Relaxed structures: Fm-3m Cu(100) on Fm-3m CaTe(100)

13 cells of Cu(100) on 4 of CaTe(100), with [05-1] along [011]; the film is strained by −1.2% and −1.2% in the plane and +1.5% along its normal. The learned potential PET-MAD placed the film on the substrate, for up to three pairs of terminations. DFT then relaxed up to 6 Å on each side of the interface, with the rest of the substrate held and the rest of the film rigid, and the same atoms of each slab alone.

The strained slab of Fm-3m Cu(100) alone (Cu91), relaxed in r2SCAN+rVV10:
91
Lattice="8.994 0 0 0 8.994 0 0 0 24" pbc="T T F"
Cu 2.585 0.536 6.649
Cu 6.043 1.229 6.649
Cu 0.509 1.92 6.648
Cu 3.967 2.613 6.648
Cu 7.428 3.304 6.649
Cu 1.891 3.996 6.648
Cu 5.352 4.688 6.649
Cu 8.81 5.381 6.649
Cu 3.276 6.072 6.649
Cu 6.735 6.763 6.65
Cu 1.2 7.455 6.649
Cu 4.66 8.147 6.649
Cu 8.118 8.838 6.649
Cu 0.855 0.192 8.402
Cu 4.314 0.883 8.402
Cu 7.773 1.575 8.402
Cu 2.238 2.267 8.402
Cu 5.697 2.958 8.402
Cu 0.163 3.65 8.402
Cu 3.622 4.342 8.402
Cu 7.081 5.034 8.403
Cu 1.547 5.726 8.402
Cu 5.005 6.418 8.403
Cu 8.465 7.11 8.403
Cu 2.93 7.801 8.402
Cu 6.389 8.494 8.403
Cu 2.584 0.538 10.201
Cu 6.044 1.229 10.201
Cu 0.509 1.921 10.201
Cu 3.968 2.613 10.201
Cu 7.427 3.304 10.201
Cu 1.893 3.996 10.201
Cu 5.352 4.688 10.201
Cu 8.812 5.38 10.201
Cu 3.276 6.072 10.201
Cu 6.736 6.764 10.201
Cu 1.201 7.456 10.201
Cu 4.66 8.148 10.201
Cu 8.12 8.84 10.201
Cu 0.855 0.192 12.002
Cu 4.315 0.883 12.002
Cu 7.774 1.575 12.002
Cu 2.239 2.267 12.002
Cu 5.699 2.959 12.002
Cu 0.164 3.651 12.002
Cu 3.623 4.343 12.002
Cu 7.082 5.034 12.002
Cu 1.547 5.726 12.002
Cu 5.007 6.418 12.002
Cu 8.466 7.11 12.002
Cu 2.931 7.802 12.002
Cu 6.39 8.494 12.002
Cu 2.585 0.538 13.785
Cu 6.044 1.23 13.785
Cu 0.509 1.922 13.785
Cu 3.969 2.614 13.785
Cu 7.428 3.306 13.785
Cu 1.893 3.997 13.785
Cu 5.352 4.689 13.785
Cu 8.812 5.381 13.785
Cu 3.277 6.073 13.785
Cu 6.736 6.765 13.785
Cu 1.201 7.457 13.785
Cu 4.66 8.149 13.785
Cu 8.12 8.84 13.785
Cu 0.853 0.19 15.587
Cu 4.312 0.882 15.587
Cu 7.771 1.574 15.587
Cu 2.237 2.266 15.587
Cu 5.696 2.957 15.587
Cu 0.161 3.649 15.587
Cu 3.62 4.341 15.587
Cu 7.08 5.033 15.587
Cu 1.545 5.725 15.587
Cu 5.004 6.417 15.587
Cu 8.463 7.108 15.587
Cu 2.929 7.8 15.587
Cu 6.388 8.492 15.587
Cu 2.583 0.535 17.333
Cu 6.042 1.227 17.333
Cu 0.507 1.919 17.333
Cu 3.967 2.611 17.333
Cu 7.426 3.303 17.333
Cu 1.891 3.994 17.333
Cu 5.35 4.686 17.333
Cu 8.81 5.378 17.333
Cu 3.275 6.07 17.333
Cu 6.734 6.762 17.333
Cu 1.199 7.454 17.333
Cu 4.659 8.145 17.333
Cu 8.118 8.837 17.333
